Relaxed crystal structures

PtBi3 (Im-3), relaxed in r2SCAN+rVV10:
{"group": "Im-3", "cell": {"a": 9.854}, "sites": [["Pt", "8c", 0.25, 0.25, 0.25], ["Bi", "24g", 0, 0.1567, 0.3381]]}

Mg2PtCu (Fm-3m), relaxed in r2SCAN+rVV10:
{"group": "Fm-3m", "cell": {"a": 6.236}, "sites": [["Pt", "4a", 0, 0, 0], ["Cu", "4b", 0.5, 0.5, 0.5], ["Mg", "8c", 0.25, 0.25, 0.25]]}

PtCuBe2 (Fm-3m), relaxed in r2SCAN+rVV10:
{"group": "Fm-3m", "cell": {"a": 5.516}, "sites": [["Pt", "4a", 0, 0, 0], ["Cu", "4b", 0.5, 0.5, 0.5], ["Be", "8c", 0.25, 0.25, 0.25]]}

Mg2PtAg (Fm-3m), relaxed in r2SCAN+rVV10:
{"group": "Fm-3m", "cell": {"a": 6.399}, "sites": [["Pt", "4a", 0, 0, 0], ["Ag", "4b", 0.5, 0.5, 0.5], ["Mg", "8c", 0.25, 0.25, 0.25]]}

Ca2PtAg (Fm-3m), relaxed in r2SCAN+rVV10:
{"group": "Fm-3m", "cell": {"a": 7.073}, "sites": [["Pt", "4a", 0, 0, 0], ["Ag", "4b", 0.5, 0.5, 0.5], ["Ca", "8c", 0.25, 0.25, 0.25]]}

LiMgPtCd (F-43m), relaxed in r2SCAN+rVV10:
{"group": "F-43m", "cell": {"a": 6.342}, "sites": [["Pt", "4a", 0, 0, 0], ["Cd", "4b", 0.5, 0.5, 0.5], ["Mg", "4c", 0.25, 0.25, 0.25], ["Li", "4d", 0.75, 0.75, 0.75]]}

Mg4PdPtAg2 (P4/mmm), relaxed in r2SCAN+rVV10:
{"group": "P4/mmm", "cell": {"a": 4.539, "c": 6.404}, "sites": [["Pt", "1a", 0, 0, 0], ["Pd", "1d", 0.5, 0.5, 0.5], ["Ag", "1c", 0.5, 0.5, 0], ["Ag", "1b", 0, 0, 0.5], ["Mg", "4i", 0, 0.5, 0.2477]]}

Mg2PtAu (Fm-3m), relaxed in r2SCAN+rVV10:
{"group": "Fm-3m", "cell": {"a": 6.381}, "sites": [["Pt", "4a", 0, 0, 0], ["Au", "4b", 0.5, 0.5, 0.5], ["Mg", "8c", 0.25, 0.25, 0.25]]}

Sc2IrPt (Fm-3m), relaxed in r2SCAN:
{"group": "Fm-3m", "cell": {"a": 6.499}, "sites": [["Pt", "4a", 0, 0, 0], ["Ir", "4b", 0.5, 0.5, 0.5], ["Sc", "8c", 0.25, 0.25, 0.25]]}

LiMg3PtAg3 (R-3m), relaxed in r2SCAN+rVV10:
{"group": "R-3m", "cell": {"a": 9.022, "c": 5.61}, "sites": [["Pt", "3a", 0, 0, 0], ["Li", "3b", 0, 0, 0.5], ["Ag", "9e", 0.5, 0, 0], ["Mg", "9d", 0.5, 0, 0.5]]}

Mg4RhPtAgCd (P4/mmm), relaxed in r2SCAN:
{"group": "P4/mmm", "cell": {"a": 4.566, "c": 6.456}, "sites": [["Pt", "1a", 0, 0, 0], ["Rh", "1d", 0.5, 0.5, 0.5], ["Ag", "1c", 0.5, 0.5, 0], ["Cd", "1b", 0, 0, 0.5], ["Mg", "4i", 0, 0.5, 0.2447]]}

ScMgPt2 (P4/mmm), relaxed in r2SCAN+rVV10:
{"group": "P4/mmm", "cell": {"a": 3.326, "c": 5.944}, "sites": [["Mg", "1a", 0, 0, 0], ["Sc", "1b", 0, 0, 0.5], ["Pt", "2h", 0.5, 0.5, 0.2455]]}

Sc2IrPt (P4/mmm), relaxed in r2SCAN:
{"group": "P4/mmm", "cell": {"a": 3.189, "c": 6.737}, "sites": [["Ir", "1a", 0, 0, 0], ["Pt", "1b", 0, 0, 0.5], ["Sc", "2h", 0.5, 0.5, 0.2456]]}

YMgPt2 (P4/mmm), relaxed in r2SCAN:
{"group": "P4/mmm", "cell": {"a": 3.397, "c": 6.409}, "sites": [["Mg", "1a", 0, 0, 0], ["Y", "1b", 0, 0, 0.5], ["Pt", "2h", 0.5, 0.5, 0.2258]]}

Mg4Pt3Cd (Im-3m), relaxed in r2SCAN+rVV10:
{"group": "Im-3m", "cell": {"a": 6.377}, "sites": [["Cd", "2a", 0, 0, 0], ["Pt", "6b", 0, 0.5, 0.5], ["Mg", "8c", 0.25, 0.25, 0.25]]}

CaPt2B (P6222), relaxed in r2SCAN+rVV10:
{"group": "P6_222", "cell": {"a": 5.47, "c": 7.447}, "sites": [["Ca", "3c", 0.5, 0, 0], ["B", "3d", 0.5, 0, 0.5], ["Pt", "6i", 0.1456, 0.2912, 0]]}
